Relaxed structures: amorphous C55H35Si10 at 2.283 g/cm³

A learned potential made each cell by melting and quenching, and DFT then relaxed it at 0 K.

A cell of the glass, at a fixed density (C72H46Si13), relaxed in r2SCAN+rVV10:
131
Lattice="9.755 0 0 0 9.755 0 0 0 9.755" pbc="T T T"
H 6.964 6.903 0.017
H 2.492 1.665 0.106
H 6.369 4.469 0.101
C 5.988 7.246 0.386
C 8.152 1.688 0.554
H 1.026 5.605 0.649
H 3.044 7.49 0.689
C 4.207 3.173 0.752
H 9.557 4.357 0.806
C 3.362 5.491 0.8
C 9.621 9.544 0.814
C 4.744 0.635 0.911
C 7.738 3.057 0.908
H 5.532 6.373 0.863
H 1.467 8.258 0.873
H 3.702 0.342 1.064
C 9.315 1.109 1.108
H 1.13 2.519 1.118
H 8.667 6.78 1.158
C 0.316 5.154 1.332
C 4.745 2.015 1.448
C 3.534 4.178 1.388
C 2.933 6.646 1.371
C 6.21 8.311 1.446
C 0.891 8.875 1.564
C 5.607 9.486 1.686
C 0.584 1.908 1.859
C 9.131 6.201 1.961
H 0.911 4.65 2.1
H 3.638 8.646 2.106
C 7.71 3.446 2.214
H 8.196 8.874 2.18
C 1.812 9.611 2.434
H 0.107 2.66 2.471
C 5.394 2.243 2.614
C 7.236 8.557 2.571
C 1.611 1.182 2.691
C 2.368 7.056 2.656
Si 7.834 5.176 2.81
Si 0.502 7.474 2.822
C 2.865 8.602 2.869
C 6.371 0.04 2.975
C 6.618 1.505 3.001
Si 3.201 3.628 3.114
C 7.662 2.386 3.204
H 7.395 7.795 3.339
C 4.957 3.269 3.608
Si 5.68 5.01 3.581
C 2.367 2.019 3.673
H 0.092 3.588 3.944
Si 2.266 5.654 3.894
H 5.819 9.56 3.884
H 4.613 8.737 4.051
C 3.549 8.907 4.147
H 0.042 0.197 4.194
H 8.294 4.966 4.181
Si 8.888 2.605 4.527
H 9.657 5.362 4.557
H 6.467 7.234 4.603
H 3.239 6.467 4.834
C 0.279 7.514 4.791
Si 3.129 0.835 4.885
C 9.599 1.009 4.878
C 0.701 6.031 4.859
C 5.23 2.626 4.957
H 8.961 7.595 5.025
Si 1.819 3.309 5.196
C 4.696 1.478 5.481
C 6.413 4.588 5.497
Si 4.833 5.763 5.463
C 6.082 7.172 5.624
Si 2.978 7.923 5.556
C 6.253 3.222 5.693
H 7.507 9.079 5.78
C 1.162 8.214 5.862
H 5.719 8.154 5.872
C 0.184 0.927 6.163
C 7.433 5.244 6.255
C 7.165 2.388 6.411
C 8.55 3.021 6.445
C 5.388 0.737 6.478
C 7.132 6.633 6.51
C 6.781 1.077 6.628
Si 3.329 4.369 6.629
Si 1.236 5.546 6.59
C 1.007 9.535 6.631
C 2.425 0.354 6.667
C 7.576 9.592 6.749
C 8.448 4.529 6.828
C 1.865 7.212 6.903
H 8.62 9.722 6.917
C 9.572 2.07 7.121
C 3.432 8.995 7.056
C 4.824 9.39 7.198
Si 1.477 2.87 7.516
H 4.296 6.62 7.455
H 3.586 1.691 7.608
C 7.684 7.302 7.552
C 2.554 1.391 7.736
C 9.365 5.346 7.681
H 0.701 9.278 7.653
C 2.781 7.889 7.936
C 7.15 8.698 7.909
H 9.147 1.642 8.036
H 5.295 4.936 8.093
C 8.842 6.726 8.148
C 5.651 8.633 8.095
C 4.308 4.515 8.33
C 3.907 6.963 8.435
H 9.724 4.792 8.549
H 7.35 3.664 8.622
H 3.901 2.443 8.692
H 2.441 5.471 8.738
H 2.204 8.281 8.773
H 5.532 2.842 8.864
H 1.389 3.468 8.896
H 6.552 1.304 8.955
C 5.14 7.69 8.956
C 7.843 9.377 9.034
C 2.257 0.901 9.124
C 4.533 3.22 9.07
C 3.493 5.607 9.053
C 9.477 7.505 9.086
H 1.195 0.704 9.219
H 2.789 0.001 9.399
C 7.445 0.901 9.402
H 0.655 7.143 9.491
H 4.911 0.541 9.596
C 7.357 4.066 9.632
H 8.027 4.926 9.639
C 8.981 8.789 9.56

A cell of the glass, at a fixed density (C72H46Si13), relaxed in r2SCAN+rVV10:
131
Lattice="9.755 0 0 0 9.755 0 0 0 9.755" pbc="T T T"
C 7.688 1.749 0.009
H 7.244 8.826 0.011
Si 3.297 2.247 0.079
C 6.992 6.711 0.186
Si 2.896 9.168 0.194
C 5.03 1.388 0.274
C 0.402 8.088 0.255
C 6.372 2.15 0.45
C 8.814 2.484 0.42
H 9.089 8.23 0.4
C 3.087 7.434 0.539
C 1.061 9.468 0.53
C 4.656 9.684 0.561
C 6.74 8.144 0.679
C 5.29 8.472 0.731
C 6.317 3.504 0.762
H 5.336 3.942 0.842
C 2.149 6.413 0.752
C 0.807 6.79 0.815
C 1.551 2.603 0.906
C 4.426 7.293 0.923
C 8.697 3.747 0.98
C 7.42 4.323 0.976
C 1.438 4.089 1.159
C 0.135 4.533 1.204
C 2.484 5.096 1.2
C 7.204 5.759 1.36
C 9.666 5.905 1.383
C 4.729 6.137 1.584
C 0.798 0.391 1.839
C 3.76 5.117 1.853
C 8.444 6.375 1.925
C 1.356 1.711 2.05
C 7.285 8.462 2.072
H 7.582 9.507 2.064
C 5.99 5.849 2.297
H 5.141 1.541 2.462
C 8.424 7.62 2.451
H 0.725 7.812 2.496
H 6.856 1.31 2.621
H 6.445 8.388 2.732
C 4.28 4.322 2.863
C 0.037 9.69 2.873
H 8.709 1.708 3.003
H 6.184 6.668 2.966
C 9.637 8.225 3.035
C 5.663 4.625 3.061
C 5.931 1.363 3.181
H 2.507 7.319 3.165
C 1.773 1.952 3.303
H 5.081 9.187 3.307
H 2.996 9.342 3.318
H 1.655 4.094 3.384
H 8.273 4.946 3.505
H 1.618 5.866 3.574
C 8.963 0.894 3.682
H 8.552 3.24 3.673
C 3.664 3.372 3.672
C 6.479 3.782 3.694
C 2.199 3.261 3.818
H 4.574 7.577 3.801
H 8.036 0.357 3.892
C 5.646 0.102 3.954
C 7.892 4.044 3.983
C 2.122 6.74 4.007
C 5.906 2.518 4.182
H 7.452 6.373 4.245
H 6.599 9.414 4.222
Si 2.373 0.542 4.298
H 6.704 7.9 4.294
C 4.44 2.536 4.393
Si 0.641 7.66 4.705
C 4.47 7.066 4.759
H 2.007 3.263 4.889
C 3.23 6.319 4.856
C 6.96 7.07 4.919
C 3.877 1.384 5.099
H 6.457 2.192 5.067
H 7.993 4.146 5.071
H 9.017 5.698 5.227
C 4.939 0.316 5.264
H 0.288 3.93 5.324
C 5.683 6.446 5.27
H 8.382 8.482 5.288
Si 9.27 1.495 5.456
C 3.181 5.283 5.736
C 9.303 6.593 5.773
C 8.092 7.556 5.819
H 2.255 4.754 5.894
H 5.719 0.638 5.964
C 5.6 5.336 6.031
Si 0.875 9.511 5.98
H 7.936 1.344 6.08
C 0.115 3.19 6.104
Si 4.339 8.488 6.069
C 4.358 4.743 6.276
H 6.51 4.919 6.44
H 1.105 2.995 6.558
H 6.337 2.978 6.662
Si 3.483 1.997 6.778
H 1.072 5.62 6.928
C 0.104 6.072 7.142
C 4.33 3.623 7.166
C 8.965 3.728 7.165
C 7.926 8.071 7.237
Si 2.468 8.532 7.343
H 5.599 6.979 7.497
C 5.44 8.051 7.481
C 6.691 8.8 7.522
H 8.278 3.021 7.619
C 5.722 3.105 7.557
C 9.186 8.874 7.567
C 8.973 4.974 7.656
H 7.863 7.149 7.828
C 6.714 0.286 8.036
Si 2.157 0.918 8.175
Si 5.29 1.401 8.168
H 6.27 3.773 8.228
H 2.053 4.584 8.223
Si 0.575 7.612 8.167
C 9.1 0.232 8.448
H 8.257 5.175 8.445
H 4.869 8.28 8.377
C 7.88 0.793 8.716
Si 3.418 4.274 8.7
H 0.533 2.838 8.757
H 4.226 5.479 8.981
C 0.561 0.737 9.149
H 6.209 6.361 9.267
H 7.933 6.695 9.399
C 0.426 2.182 9.636

A cell of the glass, at a fixed density (C73H46Si13), relaxed in r2SCAN+rVV10:
132
Lattice="9.7855 0 0 0 9.7855 0 0 0 9.7855" pbc="T T T"
C 7.155 1.926 0.011
H 6.954 7.989 0.23
C 1.81 0.018 0.584
H 3.315 5.679 0.598
H 9.244 6.942 0.585
C 9.053 8.027 0.555
C 6.208 3.995 0.904
C 5.893 5.366 0.926
H 5.523 9.389 0.934
C 7.644 8.326 0.986
H 7.505 9.405 1.037
C 0.244 2.51 1.098
H 8.247 1.528 1.377
Si 1.156 4.996 1.643
Si 0.551 8.916 1.566
Si 2.646 1.184 1.738
C 9.687 3.701 1.747
Si 4.658 8.444 1.727
Si 6.066 1.451 1.775
C 5.638 3.218 1.944
H 2.728 6.58 1.873
C 9.128 1.754 1.99
H 7.815 6.654 2.148
C 5.697 5.873 2.245
C 7.359 7.636 2.305
C 9.527 0.466 2.635
Si 2.311 3.226 2.645
C 1.886 6.49 2.577
C 5.88 7.298 2.644
C 8.832 3.07 2.808
H 7.795 3.411 2.769
C 1.461 7.916 2.798
H 2.412 8.449 2.929
Si 4.291 0.461 2.971
C 5.009 3.771 3.105
H 9.195 7.847 3.243
C 8.329 9.736 3.208
C 7.173 0.796 3.255
C 5.448 5.084 3.366
C 8.219 8.283 3.411
Si 1.386 0.969 3.629
H 8.087 5.978 3.642
H 7.383 1.75 3.727
H 3.484 5.624 3.703
H 6.424 0.296 3.833
C 3.816 3.274 3.788
H 1.026 8.017 3.79
C 2.533 6.091 3.892
C 1.079 2.741 4.132
C 9.403 3.067 4.188
C 5.549 7.313 4.214
H 4.502 7.597 4.312
H 6.791 3.436 4.486
H 1.936 5.429 4.495
H 2.706 6.98 4.504
H 0.14 5.115 4.603
C 3.718 0.199 4.728
C 5.647 5.786 4.696
C 8.126 6.251 4.698
H 8.762 0.429 4.811
H 0.415 6.795 4.847
C 7.837 7.794 4.826
C 2.359 0.316 5.007
C 3.263 3.656 5.026
C 6.416 8.219 4.999
C 9.549 5.979 5.118
C 1.878 3.266 5.238
C 7.068 5.396 5.344
C 8.729 3.321 5.355
C 7.308 3.851 5.355
C 4.83 0.327 5.614
C 6.082 9.447 5.575
H 7.003 1.522 5.677
H 9.763 8.193 5.712
C 4.707 5.581 5.849
C 8.577 0.147 5.853
C 8.719 8.427 5.912
C 3.769 4.603 6.024
H 3.931 8.146 6.094
C 7.185 0.57 6.194
H 6.766 3.455 6.225
H 9.677 5.817 6.187
C 1.138 3.627 6.335
C 1.711 0.277 6.37
H 4.56 2.325 6.448
H 7.022 5.692 6.392
C 9.561 3.089 6.645
H 1.439 9.014 6.591
C 4.614 1.271 6.741
Si 0.048 1.128 6.783
H 5.895 7.026 6.892
C 4.933 6.544 7.035
H 2.855 7.206 7.058
C 3.84 7.667 7.063
C 1.634 4.45 7.323
C 2.997 4.768 7.261
H 8.484 6.788 7.336
C 8.35 7.871 7.29
Si 3.076 0.626 7.537
H 7.308 8.073 7.504
C 6.979 0.982 7.629
H 5.923 8.738 7.572
C 5.528 1.004 7.908
H 7.333 4.516 7.909
H 2.518 2.807 7.993
H 5.536 4.717 7.957
C 3.92 8.813 8.148
C 9.318 3.66 8.163
C 5.001 5.623 8.277
C 5.341 9.308 8.278
C 3.583 5.236 8.393
C 9.336 0.686 8.547
C 0.814 4.48 8.483
C 1.148 7.55 8.515
Si 9.432 8.559 8.612
C 7.851 1.16 8.657
H 5.268 1.653 8.745
C 2.517 1.963 8.66
C 7.956 4.179 8.739
H 9.431 2.776 8.783
H 6.737 6.489 9.057
H 5.807 9.156 9.239
H 8.199 5.082 9.31
C 2.089 7.09 9.254
H 3.243 2.221 9.443
Si 0.976 1.433 9.517
C 2.719 5.619 9.469
C 5.759 6.211 9.464
C 1.439 4.898 9.642
C 7.099 3.293 9.708
H 5.268 7.153 9.732
Si 3.043 8.539 9.771

A cell of the glass, at a fixed density (C72H46Si13), relaxed in r2SCAN+rVV10:
131
Lattice="9.755 0 0 0 9.755 0 0 0 9.755" pbc="T T T"
C 4.626 9.615 0.344
C 8.298 5.502 0.402
H 9.387 5.457 0.381
C 8.038 9.145 0.462
H 5.661 0.044 0.642
H 4.125 0.805 0.586
C 3.548 7.452 0.57
C 7.261 1.539 0.713
C 5.883 3.439 0.687
H 5.931 7.317 0.697
H 0.523 7.693 0.724
C 5.68 4.774 0.857
C 8.128 7.849 0.871
C 1.195 9.724 0.905
C 1.01 2.23 1.047
C 2.039 5.477 1.114
H 4.082 5.475 1.097
C 8.109 0.614 1.231
C 4.116 8.509 1.172
C 3.315 6.235 1.387
C 1.044 8.359 1.409
C 0.509 0.987 1.502
C 6.695 2.563 1.466
H 3.054 3.66 1.493
H 1.162 6.02 1.451
H 2.014 7.922 1.54
C 7.819 5.663 1.805
C 1.019 3.277 1.885
C 2.174 4.193 1.874
C 6.332 5.448 1.968
C 8.17 7.098 2.239
C 9.089 0.875 2.338
H 6.212 9.447 2.253
H 8.305 4.966 2.486
C 4.305 8.462 2.666
C 0.452 8.362 2.783
H 2.394 4.456 2.913
H 0.257 6.218 2.924
H 2.476 1.885 3.022
H 4.218 1.717 3.094
C 0.202 3.259 3.1
C 5.771 6.008 3.14
Si 3.965 6.611 3.085
C 9.439 7.128 3.11
C 5.723 8.91 3.07
H 8.141 8.991 3.057
C 9.129 9.414 3.167
C 9.017 2.061 3.326
Si 7.087 2.614 3.253
H 9.42 4.203 3.251
Si 6.851 7.498 3.535
C 3.287 1.502 3.642
Si 3.121 9.39 3.838
H 0.94 3.284 3.913
C 1.499 8.474 3.9
H 5.696 9.66 3.861
H 4.256 3.87 4.17
Si 6.918 4.659 4.177
Si 2.139 6.797 4.549
C 9.345 0.043 4.602
C 9.41 1.478 4.608
H 9.753 5.208 4.704
C 9.331 7.299 4.719
H 2.689 4.22 4.889
C 3.3 2.16 5.039
C 3.625 3.659 5.044
C 0.472 8.619 5.006
Si 6.494 1.346 5.141
C 7.836 7.592 5.15
C 0.445 6.083 5.171
H 4.878 8.622 5.303
H 2.301 2.001 5.442
H 0.133 3.293 5.56
H 5.319 7.003 5.557
C 3.926 9.105 5.553
C 9.488 2.304 5.773
Si 7.869 9.377 5.835
Si 4.467 1.051 6.022
H 0.861 8.628 6.002
Si 6.139 4.549 6.245
C 4.292 4.192 6.325
C 2.545 7.213 6.277
Si 6.574 6.864 6.367
H 0.984 0.735 6.525
Si 7.639 2.745 6.512
H 1.688 3.353 6.641
H 3.866 5.164 6.596
C 0.665 5.797 6.629
C 3.344 8.277 6.656
H 8.565 4.867 6.822
C 0.474 1.619 6.931
H 4.089 3.526 7.158
C 1.842 6.441 7.191
C 9.499 5.106 7.31
C 1.475 2.595 7.378
H 9.494 7.592 7.374
H 2.471 4.526 7.642
H 0.903 8.89 7.629
C 8.601 9.564 7.671
C 4.626 0.998 7.889
C 9.672 8.518 7.902
C 9.24 1.157 7.979
C 3.604 8.428 8.029
H 3.673 1.451 8.181
C 8.102 2.118 8.224
H 9.627 4.82 8.338
Si 6.158 8.294 8.27
C 2.233 6.491 8.546
C 5.654 1.772 8.627
C 1.958 2.846 8.617
C 2.255 4.235 8.65
H 6.14 5.004 8.553
H 8.26 6.977 8.611
C 4.616 9.363 8.551
H 2.365 0.028 8.778
H 8.422 2.96 8.845
C 7.5 9.512 8.788
H 9.74 0.99 8.923
H 4.571 5.665 8.936
C 3.111 7.479 8.947
C 7.026 1.274 8.982
H 4.292 3.307 9.039
H 9.742 8.3 8.958
C 5.257 2.877 9.271
C 5.592 5.571 9.313
C 2.035 5.326 9.395
C 6.269 6.905 9.503
C 1.925 0.558 9.596
C 7.805 6.805 9.586
C 1.853 1.928 9.685
H 7.911 4.61 9.668

A cell of the glass, at a fixed density (C73H46Si14), relaxed in r2SCAN+rVV10:
133
Lattice="9.8561 0 0 0 9.8561 0 0 0 9.8561" pbc="T T T"
C 9.524 9.642 0.027
C 2.091 9.569 0.357
C 8.143 4.88 0.522
H 5.547 6.321 0.47
C 0.794 7.352 0.467
H 2.977 0.273 0.637
C 9.526 8.294 0.626
H 8.893 0.468 0.72
Si 0.222 4.651 0.693
H 5.166 8.579 0.915
H 7.176 9.091 0.887
C 0.614 2.711 1.031
C 1.871 8.323 0.965
Si 8.737 2.228 1.388
H 6.242 0.809 1.528
Si 4.856 2.639 1.527
C 0.585 6.267 1.631
C 8.713 7.94 1.628
C 7.522 8.763 1.874
C 1.68 2.328 2.04
C 3.056 3.03 2.046
Si 3.434 4.986 1.956
C 5.062 8.501 1.988
H 4.319 7.726 2.15
C 5.57 1.108 2.34
C 2.142 7.934 2.273
C 9.144 6.723 2.367
H 6.449 7.002 2.395
H 7.817 9.671 2.408
Si 5.613 4.553 2.503
Si 7.774 5.291 2.494
C 1.772 6.601 2.458
C 6.374 8.078 2.554
C 4.636 9.802 2.551
H 0.125 9.512 2.717
C 1.466 1.304 2.946
H 9.164 1.115 3.233
C 3.506 9.75 3.244
C 0.227 0.548 3.349
Si 7.684 2.957 3.25
C 6.489 1.466 3.53
C 2.522 5.989 3.502
C 2.69 8.512 3.53
H 6.378 8.235 3.629
H 7.112 0.601 3.796
C 9.589 7.045 3.764
H 0.631 7.641 3.77
C 2.584 0.867 3.894
Si 3.157 2.697 3.926
H 0.469 4.362 4.025
H 9.82 6.087 4.227
H 4.298 7.109 4.176
C 5.489 4.145 4.3
C 3.206 7.205 4.274
H 5.922 1.696 4.422
H 8.591 2.954 4.416
Si 1.885 4.522 4.436
C 7.2 5.864 4.373
H 0.727 2.444 4.629
C 8.667 7.752 4.606
C 1.893 9.45 4.697
C 0.355 9.844 4.799
C 4.572 3.34 4.889
H 4.527 0.656 4.951
C 6.269 5.099 5.045
C 7.568 7.022 5.071
C 9.028 8.944 5.121
H 8.057 1.518 5.324
H 9.081 4.686 5.591
H 5.169 9.028 5.601
C 0.765 2.286 5.698
H 0.142 6.828 5.84
C 2.99 7.434 5.786
C 4.735 0.135 5.866
H 7.3 3.34 5.927
C 0.121 1.003 6.018
H 1.805 2.287 6.018
C 2.486 8.867 6.009
H 0.235 3.11 6.126
C 8.157 9.492 6.085
C 8.42 1.066 6.247
C 4.35 3.45 6.346
C 6.925 7.437 6.257
H 5.485 0.725 6.382
C 5.966 5.276 6.415
Si 2.889 4.733 6.458
C 9.328 5.017 6.594
H 2.955 0.933 6.706
C 9.844 6.259 6.731
H 1.655 8.754 6.718
C 3.47 9.828 6.657
H 3.972 2.523 6.777
C 3.297 6.535 6.778
C 7.245 8.729 6.754
H 0.562 0.543 6.913
C 6.914 3.113 6.915
C 6.096 6.537 6.96
C 5.57 3.979 7.096
C 7.581 1.772 7.355
C 9.26 4.049 7.714
H 3.668 9.526 7.686
C 8.036 3.135 7.921
C 0.257 7.03 7.91
H 9.77 8.062 7.861
C 6.558 9.244 7.906
H 4.842 1.651 7.988
Si 1.332 3.924 7.956
H 2.498 1.688 8.137
C 3.786 6.879 8.202
C 6.799 0.838 8.349
C 5.437 6.96 8.25
H 7.868 5.899 8.444
H 3.415 7.862 8.504
H 9.161 4.722 8.556
C 5.729 8.404 8.554
C 5.491 1.482 8.842
C 2.116 2.437 8.822
Si 5.105 4.327 8.884
H 8.964 9.729 8.945
C 0.842 6.589 9.031
C 1.404 5.226 9.214
H 7.414 0.762 9.251
H 5.099 8.805 9.327
H 2.974 2.876 9.358
C 5.971 5.975 9.372
H 4.971 0.738 9.454
Si 3.215 5.515 9.494
C 7.5 5.993 9.47
C 1.089 1.868 9.685
C 5.654 2.759 9.706
Si 7.483 3.256 9.711
C 0.986 0.449 9.776
H 7.806 6.989 9.779

A cell of the glass, at a fixed density (C72H46Si13), relaxed in r2SCAN+rVV10:
131
Lattice="9.755 0 0 0 9.755 0 0 0 9.755" pbc="T T T"
Si 2.011 1.922 0.037
Si 3.332 8.318 0
C 8.185 7.94 0.141
H 1.245 4.088 0.192
C 1.143 5.19 0.169
C 4.935 7.482 0.592
C 4.902 5.949 0.788
C 8.185 9.298 0.808
H 5.249 0.372 0.863
C 8.161 5.02 0.86
H 7.84 7.212 0.874
C 3.444 5.654 0.976
H 1.052 8.319 0.962
C 8.934 2.107 1.082
H 4.131 2.599 1.236
H 9.219 9.386 1.191
C 0.53 2.294 1.259
C 2.028 8.611 1.358
C 3.243 1.996 1.487
C 6.926 4.517 1.469
C 0.701 5.512 1.549
Si 5.555 8.852 1.628
H 3.628 1.032 1.814
C 9.114 5.294 1.849
H 1.945 9.616 1.772
C 5.9 5.525 1.899
C 7.728 2.136 2.003
C 6.893 3.3 2.07
H 6.478 6.431 2.124
C 7.351 9.367 2.104
C 2.97 5.691 2.227
H 2.207 7.912 2.167
C 1.12 2.698 2.487
C 7.117 1.022 2.61
C 2.497 2.641 2.619
C 1.589 5.751 2.566
H 8.751 7.833 2.573
H 6.023 3.076 2.677
H 4.803 4.108 2.974
H 9.455 0.828 3.131
C 7.963 8.374 3.115
H 3.526 8.571 3.113
C 5.183 5.11 3.151
C 8.731 5.49 3.182
H 4.231 6.948 3.17
C 4.563 8.877 3.153
C 3.941 5.912 3.286
H 7.699 5.336 3.433
H 7.249 7.577 3.351
H 9.057 3.319 3.482
H 3.915 1.075 3.7
C 6.112 1.069 3.699
C 0.254 2.82 3.698
C 3.097 2.999 3.831
H 5.116 8.115 3.755
C 4.747 0.393 3.864
C 1.19 6.098 3.894
H 1.339 8.432 3.862
H 4.149 2.844 4.024
H 2.06 0.887 4.129
C 9.712 1.352 4.051
C 9.539 6.033 4.145
C 5.809 5.081 4.569
C 1.135 0.652 4.652
H 8.849 1.278 4.728
H 6.226 4.074 4.707
C 3.455 5.777 4.653
C 0.936 3.452 4.849
Si 8.874 8.451 4.757
C 0.925 8.922 4.752
C 2.298 3.414 4.922
C 2.184 6.297 4.915
C 6.242 1.109 5.08
C 8.807 6.664 5.276
C 4.995 0.253 5.385
C 4.559 5.259 5.489
Si 6.971 6.291 5.499
H 1.296 1.086 5.67
Si 5.671 8.222 5.694
H 7.723 2.455 5.841
C 7.098 1.597 6.047
H 8.904 3.836 5.994
C 1.547 8.399 6.003
H 8.345 9.216 5.959
C 0.235 3.894 6.084
C 2.022 7.128 6.113
C 2.923 3.601 6.214
H 6.677 3.658 6.336
H 0.474 4.94 6.279
H 9.278 6.588 6.258
C 4.196 4.126 6.362
C 4.017 0.433 6.527
Si 4.594 6.651 6.886
Si 2.379 9.724 6.976
H 0.477 2.05 7.072
C 0.768 3.075 7.248
C 6.904 5.537 7.241
H 9.455 0.699 7.293
C 7.017 1.058 7.323
C 6.484 4.07 7.316
H 2.55 5.549 7.264
C 2.751 6.619 7.29
Si 7.072 8.964 7.294
C 2.248 3.199 7.358
C 4.986 3.799 7.467
H 0.329 5.898 7.967
H 8.382 3.557 8.056
H 0.321 3.379 8.2
H 9.528 9.015 8.216
Si 4.557 9.748 8.246
C 9.723 0.336 8.287
C 7.354 3.34 8.312
C 7.59 6.136 8.288
C 7.162 1.86 8.514
C 2.951 2.941 8.526
C 4.375 3.093 8.511
C 1.476 0.485 8.594
C 7.466 7.611 8.589
C 2.435 7.035 8.725
H 1.386 7.367 8.746
Si 5.571 7.691 8.67
H 2.947 4.991 8.855
C 0.06 5.523 8.947
H 1.618 9.358 9.206
Si 5.421 1.786 9.252
H 7.173 3.776 9.281
C 8.501 5.439 9.274
Si 8.463 1.03 9.495
H 5.227 5.461 9.608
C 2.527 5.705 9.553
H 9.227 7.646 9.732
